Monoclinic AgHg2LuSe2S2 from first principles

This crystal was built from AgHg2InS4 (Cm; itself a constructed crystal) by replacing 50% of the S by Se in an ordered pattern, then replacing In by Lu.

How was it computed?
We optimised the atoms and lattice with plane-wave r2SCAN in our DFT code, keeping the symmetry. For comparison we relaxed it with the hybrid HSE06 (our DFT code) and PBEsol (our DFT code).

Computing times, on virtual CPUs of a shared AMD EPYC server
Method | k-points | One run
r2SCAN (our DFT code) | 6×4×6 | 2 min on 1 CPU
PBEsol (our DFT code) | 6×4×6 | 76 s on 1 CPU
r2SCAN+SOC (our DFT code) | 6×4×6 | 3.7 min on 2 CPUs
MS0 (VASP) | 6×4×6 | not given
HSE06 (our DFT code) | 4×2×4 | 94 s on 2 CPUs
HISS (our DFT code) | 4×2×4 | 1.7 min on 2 CPUs
One run is the wall time to compute the 8-atom cell from scratch, at fixed geometry with those k-points, plus any analysis of its bands, orbitals and charges, which differs between methods. Semilocal runs correct the energies, forces and stresses of HSE06 (our DFT code) and HISS (our DFT code) for a coarse k-mesh, and a single run's time leaves them out.

Spin-orbit coupling is left out of the properties listed below, though the crystal holds Hg. The formation energy's elemental references include the S8 molecule. The HSE06 k-mesh is coarse, which can put its gap about 0.1 eV off.

Where are the atoms?
{"space_group": "Cm (No. 8)", "abc_angstrom": [15.201, 4.375, 7.222], "angles": [90, 114.39, 90], "sites": [["S", "2a", 0.0664, 0, 0.675], ["S", "2a", 0.3091, 0, 0.3307], ["Se", "2a", 0.5483, 0, 0.175], ["Se", "2a", 0.815, 0, 0.8194], ["Ag", "2a", 0.0061, 0, 0.949], ["Lu", "2a", 0.4951, 0, 0.4849], ["Hg", "2a", 0.2623, 0, 0.9503], ["Hg", "2a", 0.7258, 0, 0.4282]]}

What is known of its stability?
At 0 K, r2SCAN finds no imaginary vibration at the zone centre.

What does the calculation predict?
Property | r2SCAN | HSE06 | PBEsol
Band gap (eV) | 0.43 | 0.83 | 0.12
Formation energy (eV/atom) | −0.747 | −0.766 | −0.614
Volume per atom (Å³) | 27.34 | 27.84 | 26.21
Bulk modulus (GPa) | n/a | n/a | 31
Harmonic-mean electron mass (m_e) | 0.113 | 0.126 | n/a
Harmonic-mean hole mass (m_e) | n/a | 0.87 | n/a

In r2SCAN the gap is indirect; the valence edge is mainly Se p. The hybrid HISS in our DFT code disagrees on the band gap, giving 1.18 eV.